Relaxed structures: AlAs0.9375Sb0.0625/Al0.3125Ga0.6875As0.125Sb0.875 on InP(001)

Each layer is strained to the substrate's lattice, and an alloy is one quasirandom cell.

A superlattice of the two layers (Al33As26Ga15Sb22), relaxed in r2SCAN:
96
Lattice="8.3226 0 0 0 8.3226 0 0 0 35.2362" pbc="T T T"
Al 4.166 4.26 0.672
Al 4.169 8.224 0.659
Al 8.319 4.174 0.766
Al 8.316 8.307 0.756
As 2.108 4.188 2.082
As 6.215 4.186 2.089
As 2.108 8.296 2.071
As 6.215 8.298 2.083
Al 2.114 2.079 3.413
Al 6.209 2.079 3.421
Al 2.086 6.244 3.473
Al 6.236 6.243 3.477
As 0.001 2.08 4.732
As 4.16 2.079 4.825
As 0.001 6.243 4.824
As 4.16 6.243 4.845
Al 0 0.034 6.141
Al 0.001 4.127 6.14
Al 4.161 0.004 6.198
Al 4.161 4.157 6.197
As 2.056 0.024 7.531
As 6.267 0.024 7.531
As 2.056 4.137 7.531
As 6.266 4.137 7.531
Al 2.07 2.08 8.938
Al 6.252 2.08 8.939
Al 1.976 6.243 8.853
Al 6.346 6.243 8.854
As 0 2.08 10.316
As 4.16 2.08 10.307
As 0 6.243 10.324
Sb 4.16 6.244 10.318
Al 0.001 0.011 11.697
Al 0 4.151 11.692
Al 4.159 0.107 11.783
Al 4.16 4.056 11.776
As 2.055 0.027 13.111
As 6.266 0.027 13.101
As 2.057 4.136 13.099
As 6.264 4.136 13.094
Al 2.079 6.236 14.435
Al 6.242 6.239 14.426
Al 2.043 2.089 14.499
Al 6.277 2.086 14.488
As 4.166 2.085 15.798
As 4.166 6.24 15.78
As 8.317 6.238 15.79
As 8.315 2.094 15.899
Ga 4.174 4.167 17.175
Ga 8.307 4.211 17.241
Ga 4.163 8.32 17.164
Al 8.318 8.285 17.195
Sb 2.106 4.197 18.765
Sb 6.213 4.193 18.823
Sb 2.101 8.287 18.763
Sb 6.218 8.291 18.776
Al 2.085 2.082 20.3
Al 6.236 2.055 20.353
Al 2.196 6.243 20.417
Ga 6.138 6.269 20.443
Sb 0.021 2.052 21.921
Sb 4.138 2.065 21.922
Sb 0.011 6.261 21.913
As 4.145 6.269 21.929
Ga 8.319 4.162 23.447
Ga 4.158 4.257 23.363
Al 4.063 8.227 23.459
Ga 0.093 8.312 23.54
Sb 2.099 4.176 24.972
Sb 6.219 4.176 24.979
As 2.099 8.301 24.979
Sb 6.231 8.309 24.991
Ga 2.098 1.985 26.449
Ga 6.232 2.082 26.545
Ga 2.083 6.331 26.471
Ga 6.244 6.241 26.564
Sb 0.025 2.069 28.091
Sb 4.141 2.057 28.091
Sb 0.026 6.259 28.081
Sb 4.139 6.263 28.089
Ga 4.131 4.162 29.636
Ga 0.027 4.185 29.663
Al 0.001 8.305 29.71
Ga 4.163 8.32 29.686
Sb 6.223 4.186 31.215
Sb 2.098 4.187 31.265
Sb 2.103 8.292 31.284
Sb 6.22 8.296 31.285
Al 2.082 2.083 32.822
Al 6.24 2.098 32.811
Al 2.202 6.236 32.926
Ga 6.141 6.224 32.895
Sb 4.165 2.089 34.406
Sb 8.319 2.085 34.414
As 4.174 6.235 34.413
Sb 8.316 6.235 34.384
